Relaxed structures: Ti2HgC2

One point defect at a time was put into Ti2HgC2: C-on-Hg antisite; C interstitial. The perfect cell has 40 atoms. Its lattice was held, and the atoms relaxed.

A neutral C-on-Hg antisite in Ti2HgC2 (P4mm), 40-atom cell, relaxed in PBE:
{"group": "I4mm", "cell": {"a": 11.34, "c": 10.703}, "sites": [["C", "2a", 0, 0, 0.1266], ["C", "2a", 0, 0, 0.6699], ["C", "2a", 0, 0, 0.7902], ["C", "4b", 0, 0.5, 0.1291], ["C", "8c", 0.2496, 0.2496, 0.1331], ["C", "8d", 0, 0.2478, 0.5226], ["C", "8d", 0, 0.2499, 0.0182], ["Hg", "2a", 0, 0, 0.3426], ["Hg", "4b", 0, 0.5, 0.3377], ["Hg", "8c", 0.2452, 0.2452, 0.3413], ["Ti", "8c", 0.1258, 0.1258, 0.0623], ["Ti", "8c", 0.1273, 0.1273, 0.5717], ["Ti", "16e", 0.1246, 0.3753, 0.5616]]}

A neutral C interstitial in Ti2HgC2 (P4mm), 40-atom cell, relaxed in PBE:
41
Lattice="8.0186 0 5.3516 0 8.0186 5.3516 0 -8.0186 5.3516" pbc="T T T"
C 2.057 -2.055 3.896
C 2.057 2.055 3.896
C 0.002 0 4.16
Ti 0.002 -2.01 4.542
Ti 2.011 0 4.548
Ti 0.002 2.01 4.542
Ti 0.002 -6.019 4.615
Ti 2.012 -4.015 4.639
Ti 4.018 -2.009 4.634
Ti 6.021 0 4.61
Ti 4.018 2.009 4.634
Ti 2.012 4.015 4.639
Ti 0.002 6.019 4.615
C 0 -4.007 5.102
C 4.011 0 5.105
C 0 4.007 5.102
C 0.005 0 5.587
Hg 2.083 -5.938 7.015
Hg 5.946 -2.076 7.005
Hg 1.993 -2.015 7.005
Hg 1.993 2.015 7.005
Hg 5.946 2.076 7.005
Hg 2.083 5.938 7.015
C 6.019 -6.018 9.229
C 5.966 -2.055 9.237
C 2.003 -2.001 9.241
C 2.003 2.001 9.241
C 5.966 2.055 9.237
C 6.019 6.018 9.229
Ti 6.012 0 9.888
Ti 6.012 -4.015 9.977
Ti 4.007 -2.009 9.984
Ti 2.002 0 9.974
Ti 4.007 2.009 9.984
Ti 6.012 4.015 9.977
C 0 0 10.443
C 4.015 -4.008 10.479
C 4.017 0 10.454
C 4.015 4.008 10.479
Hg 6.033 -1.984 12.347
Hg 6.033 1.984 12.347
